Relaxed crystal structures

LuY35Mo6O72 (P1), relaxed in r2SCAN:
{"group": "P1", "cell": {"a": 11.673, "b": 13.493, "c": 11.674, "alpha": 114.84, "beta": 66.82, "gamma": 100.62}, "sites": [["Lu", "1a", 0.6901, 0.1554, 0.3001], ["Y", "1a", 0.9766, 0.5141, 0.3655], ["Y", "1a", 0.931, 0.3079, 0.074], ["Y", "1a", 0.7351, 0.3572, 0.5908], ["Y", "1a", 0.0219, 0.2508, 0.3359], ["Y", "1a", 0.6432, 0.4153, 0.3302], ["Y", "1a", 0.19, 0.1521, 0.8009], ["Y", "1a", 0.4768, 0.5141, 0.865], ["Y", "1a", 0.431, 0.3073, 0.5732], ["Y", "1a", 0.2357, 0.3584, 0.0921], ["Y", "1a", 0.5227, 0.2514, 0.8365], ["Y", "1a", 0.1439, 0.4149, 0.8297], ["Y", "1a", 0.5232, 0.486, 0.1342], ["Y", "1a", 0.8102, 0.8467, 0.1993], ["Y", "1a", 0.7644, 0.6417, 0.9078], ["Y", "1a", 0.5688, 0.6918, 0.426], ["Y", "1a", 0.8563, 0.5845, 0.17], ["Y", "1a", 0.4772, 0.7488, 0.1633], ["Y", "1a", 0.023, 0.4856, 0.6344], ["Y", "1a", 0.3097, 0.8477, 0.6993], ["Y", "1a", 0.2642, 0.6417, 0.4077], ["Y", "1a", 0.0691, 0.6917, 0.9256], ["Y", "1a", 0.3564, 0.5848, 0.6699], ["Y", "1a", 0.977, 0.7486, 0.6635], ["Y", "1a", 0.3569, 0.8194, 0.968], ["Y", "1a", 0.6432, 0.1809, 0.0326], ["Y", "1a", 0.5974, 0.975, 0.7411], ["Y", "1a", 0.4032, 0.0257, 0.2598], ["Y", "1a", 0.6903, 0.9193, 0.0047], ["Y", "1a", 0.3098, 0.0817, 0.9968], ["Y", "1a", 0.8566, 0.8191, 0.468], ["Y", "1a", 0.1428, 0.181, 0.5323], ["Y", "1a", 0.098, 0.9751, 0.2412], ["Y", "1a", 0.9019, 0.0253, 0.7592], ["Y", "1a", 0.1898, 0.9185, 0.5034], ["Y", "1a", 0.8094, 0.0813, 0.4958], ["Mo", "1a", -0.0012, 0.0007, 0.0011], ["Mo", "1a", 0.501, -0.0002, 0.499], ["Mo", "1a", 0.8331, 0.3335, 0.8332], ["Mo", "1a", 0.3331, 0.3334, 0.3333], ["Mo", "1a", 0.6667, 0.6667, 0.667], ["Mo", "1a", 0.1667, 0.6667, 0.1666], ["O", "1a", 0.6299, 0.3235, 0.451], ["O", "1a", 0.0369, 0.3414, 0.2134], ["O", "1a", 0.8476, 0.4632, 0.256], ["O", "1a", 0.817, 0.2012, 0.4074], ["O", "1a", 0.9221, 0.4097, 0.4899], ["O", "1a", 0.7446, 0.2552, 0.1775], ["O", "1a", 0.1626, 0.3471, 0.4572], ["O", "1a", 0.5043, 0.3194, 0.209], ["O", "1a", 0.4963, 0.1225, 0.4555], ["O", "1a", 0.1749, 0.5438, 0.2075], ["O", "1a", 0.9001, 0.4205, 0.9739], ["O", "1a", 0.7672, 0.2459, 0.6915], ["O", "1a", 0.1299, 0.3253, 0.9529], ["O", "1a", 0.5367, 0.341, 0.7129], ["O", "1a", 0.3481, 0.4632, 0.7554], ["O", "1a", 0.3187, 0.2031, 0.9107], ["O", "1a", 0.4225, 0.4106, 0.9898], ["O", "1a", 0.2443, 0.2558, 0.676], ["O", "1a", 0.6625, 0.3472, 0.9571], ["O", "1a", 0.004, 0.3196, 0.7091], ["O", "1a", 0.9918, 0.123, 0.9586], ["O", "1a", 0.675, 0.5432, 0.7066], ["O", "1a", 0.4004, 0.4208, 0.4738], ["O", "1a", 0.267, 0.2459, 0.1924], ["O", "1a", 0.4632, 0.6589, 0.2864], ["O", "1a", 0.8702, 0.6742, 0.0468], ["O", "1a", 0.6818, 0.7972, 0.0894], ["O", "1a", 0.652, 0.5363, 0.2438], ["O", "1a", 0.756, 0.7434, 0.3236], ["O", "1a", 0.5774, 0.5898, 0.0097], ["O", "1a", 0.996, 0.6803, 0.2908], ["O", "1a", 0.3374, 0.6531, 0.0425], ["O", "1a", 0.3254, 0.4563, 0.2924], ["O", "1a", 0.0067, 0.8773, 0.041], ["O", "1a", 0.733, 0.754, 0.8076], ["O", "1a", 0.5997, 0.5791, 0.5258], ["O", "1a", 0.9632, 0.6587, 0.7864], ["O", "1a", 0.3698, 0.6747, 0.547], ["O", "1a", 0.1811, 0.7971, 0.5894], ["O", "1a", 0.152, 0.5363, 0.7438], ["O", "1a", 0.2559, 0.7439, 0.8237], ["O", "1a", 0.0773, 0.5893, 0.5098], ["O", "1a", 0.496, 0.6802, 0.791], ["O", "1a", 0.8374, 0.6529, 0.5425], ["O", "1a", 0.8251, 0.4564, 0.7929], ["O", "1a", 0.5075, 0.8771, 0.5415], ["O", "1a", 0.2331, 0.7543, 0.3074], ["O", "1a", 0.1001, 0.5791, 0.0258], ["O", "1a", 0.297, 0.9922, 0.12], ["O", "1a", 0.7029, 0.008, 0.8809], ["O", "1a", 0.5146, 0.1304, 0.9228], ["O", "1a", 0.4861, 0.8704, 0.0775], ["O", "1a", 0.5905, 0.0781, 0.1588], ["O", "1a", 0.4105, 0.923, 0.8434], ["O", "1a", 0.8293, 0.0181, 0.1271], ["O", "1a", 0.17, 0.9865, 0.8758], ["O", "1a", 0.1583, 0.7896, 0.1256], ["O", "1a", 0.8407, 0.2105, 0.8747], ["O", "1a", 0.5671, 0.0877, 0.6403], ["O", "1a", 0.4323, 0.9126, 0.3595], ["O", "1a", 0.7962, 0.9921, 0.6197], ["O", "1a", 0.2035, 0.0085, 0.3804], ["O", "1a", 0.0137, 0.1305, 0.4229], ["O", "1a", 0.9852, 0.87, 0.5779], ["O", "1a", 0.0887, 0.0773, 0.6569], ["O", "1a", 0.9112, 0.9226, 0.3432], ["O", "1a", 0.3299, 0.0149, 0.6235], ["O", "1a", 0.6704, 0.983, 0.3756], ["O", "1a", 0.6583, 0.7894, 0.6258], ["O", "1a", 0.3415, 0.2107, 0.3748], ["O", "1a", 0.068, 0.0873, 0.1404], ["O", "1a", 0.9313, 0.9128, 0.861]]}

Y36Mo5TeO72 (P-1), relaxed in r2SCAN:
{"group": "P-1", "cell": {"a": 11.686, "b": 11.686, "c": 13.498, "alpha": 79.4, "beta": 65.2, "gamma": 66.81}, "sites": [["Y", "2i", 0.0039, 0.6892, 0.0817], ["Y", "2i", 0.0318, 0.6437, 0.8188], ["Y", "2i", 0.0744, 0.9313, 0.6915], ["Y", "2i", 0.0923, 0.2358, 0.6415], ["Y", "2i", 0.1343, 0.5234, 0.5144], ["Y", "2i", 0.1635, 0.4772, 0.2517], ["Y", "2i", 0.1701, 0.8563, 0.4151], ["Y", "2i", 0.1989, 0.8098, 0.1527], ["Y", "2i", 0.2408, 0.0974, 0.025], ["Y", "2i", 0.2583, 0.4019, 0.974], ["Y", "2i", 0.2999, 0.6913, 0.8474], ["Y", "2i", 0.3299, 0.6437, 0.5849], ["Y", "2i", 0.3366, 0.0233, 0.7483], ["Y", "2i", 0.3656, 0.9768, 0.4857], ["Y", "2i", 0.4081, 0.2644, 0.3581], ["Y", "2i", 0.4253, 0.5691, 0.3084], ["Y", "2i", 0.4679, 0.8563, 0.1806], ["Y", "2i", 0.4977, 0.8113, 0.9173], ["Mo", "1a", 0, 0, 0], ["Mo", "2i", 0.1666, 0.1665, 0.3334], ["Mo", "2i", 0.3333, 0.3333, 0.6663], ["Te", "1e", 0.5, 0.5, 0], ["O", "2i", 0.0098, 0.5774, 0.4105], ["O", "2i", 0.026, 0.0998, 0.4207], ["O", "2i", 0.0409, 0.0081, 0.1229], ["O", "2i", 0.0426, 0.3372, 0.347], ["O", "2i", 0.047, 0.87, 0.3254], ["O", "2i", 0.078, 0.4849, 0.1301], ["O", "2i", 0.0891, 0.6813, 0.2034], ["O", "2i", 0.1192, 0.2959, 0.0082], ["O", "2i", 0.1241, 0.8294, 0.9863], ["O", "2i", 0.1263, 0.1582, 0.2104], ["O", "2i", 0.1407, 0.0663, 0.9125], ["O", "2i", 0.1566, 0.5892, 0.9224], ["O", "2i", 0.1758, 0.7444, 0.7433], ["O", "2i", 0.1926, 0.2669, 0.7541], ["O", "2i", 0.2074, 0.1747, 0.4563], ["O", "2i", 0.2091, 0.504, 0.6803], ["O", "2i", 0.2136, 0.037, 0.6585], ["O", "2i", 0.2439, 0.6521, 0.4636], ["O", "2i", 0.2561, 0.848, 0.5363], ["O", "2i", 0.2862, 0.4633, 0.3419], ["O", "2i", 0.2911, 0.9961, 0.3194], ["O", "2i", 0.2925, 0.3252, 0.5436], ["O", "2i", 0.3072, 0.2336, 0.2462], ["O", "2i", 0.3232, 0.7561, 0.2565], ["O", "2i", 0.3433, 0.9103, 0.0767], ["O", "2i", 0.3604, 0.4307, 0.0877], ["O", "2i", 0.3744, 0.3415, 0.7893], ["O", "2i", 0.3746, 0.6711, 0.0122], ["O", "2i", 0.3798, 0.2031, 0.9922], ["O", "2i", 0.4102, 0.8194, 0.7968], ["O", "2i", 0.4225, 0.0154, 0.8693], ["O", "2i", 0.4527, 0.6296, 0.6752], ["O", "2i", 0.4574, 0.1629, 0.6525], ["O", "2i", 0.4573, 0.4907, 0.8777], ["O", "2i", 0.474, 0.4001, 0.5792], ["O", "2i", 0.4903, 0.9224, 0.5894]]}

Y36WMo5O72 (P-1), relaxed in r2SCAN:
{"group": "P-1", "cell": {"a": 11.682, "b": 11.682, "c": 13.494, "alpha": 65.2, "beta": 79.4, "gamma": 66.81}, "sites": [["Y", "2i", 0.0229, 0.3367, 0.7485], ["Y", "2i", 0.0232, 0.6344, 0.5142], ["Y", "2i", 0.0688, 0.9256, 0.3083], ["Y", "2i", 0.0977, 0.2415, 0.0251], ["Y", "2i", 0.1434, 0.5323, 0.819], ["Y", "2i", 0.1437, 0.83, 0.5848], ["Y", "2i", 0.1897, 0.5034, 0.0818], ["Y", "2i", 0.1903, 0.8009, 0.8473], ["Y", "2i", 0.2357, 0.0923, 0.6416], ["Y", "2i", 0.2643, 0.4079, 0.3583], ["Y", "2i", 0.3101, 0.699, 0.1524], ["Y", "2i", 0.3109, 0.9967, 0.9181], ["Y", "2i", 0.3562, 0.6701, 0.4151], ["Y", "2i", 0.3565, 0.9679, 0.1809], ["Y", "2i", 0.4023, 0.259, 0.9749], ["Y", "2i", 0.4311, 0.5744, 0.6916], ["Y", "2i", 0.477, 0.1633, 0.2516], ["Y", "2i", 0.4767, 0.8656, 0.4857], ["W", "1a", 0, 0, 0], ["Mo", "1e", 0.5, 0.5, 0], ["Mo", "2i", 0.1666, 0.1667, 0.3334], ["Mo", "2i", 0.3334, 0.3333, 0.6666], ["O", "2i", 0.004, 0.7092, 0.6804], ["O", "2i", 0.0078, 0.0407, 0.1231], ["O", "2i", 0.0145, 0.423, 0.8697], ["O", "2i", 0.0369, 0.2137, 0.6586], ["O", "2i", 0.0664, 0.1411, 0.9127], ["O", "2i", 0.0775, 0.5098, 0.4104], ["O", "2i", 0.0893, 0.6569, 0.9228], ["O", "2i", 0.0999, 0.026, 0.4207], ["O", "2i", 0.13, 0.953, 0.6746], ["O", "2i", 0.152, 0.7439, 0.4636], ["O", "2i", 0.1585, 0.1261, 0.2104], ["O", "2i", 0.1627, 0.4575, 0.6529], ["O", "2i", 0.1708, 0.876, 0.0139], ["O", "2i", 0.1748, 0.2075, 0.4563], ["O", "2i", 0.1813, 0.5895, 0.203], ["O", "2i", 0.2035, 0.3805, 0.9919], ["O", "2i", 0.2334, 0.3074, 0.246], ["O", "2i", 0.2442, 0.6764, 0.7436], ["O", "2i", 0.2558, 0.8236, 0.2562], ["O", "2i", 0.2667, 0.1926, 0.7541], ["O", "2i", 0.2964, 0.1198, 0.008], ["O", "2i", 0.3188, 0.9106, 0.797], ["O", "2i", 0.3252, 0.2925, 0.5437], ["O", "2i", 0.3294, 0.6242, 0.9861], ["O", "2i", 0.3372, 0.0425, 0.3471], ["O", "2i", 0.3415, 0.3742, 0.7896], ["O", "2i", 0.3479, 0.7561, 0.5363], ["O", "2i", 0.3701, 0.547, 0.3253], ["O", "2i", 0.4, 0.474, 0.5793], ["O", "2i", 0.4109, 0.8432, 0.0772], ["O", "2i", 0.4226, 0.9902, 0.5896], ["O", "2i", 0.4332, 0.3594, 0.0874], ["O", "2i", 0.4632, 0.2864, 0.3414], ["O", "2i", 0.4852, 0.0774, 0.1303], ["O", "2i", 0.4919, 0.4592, 0.8771], ["O", "2i", 0.496, 0.7909, 0.3195]]}
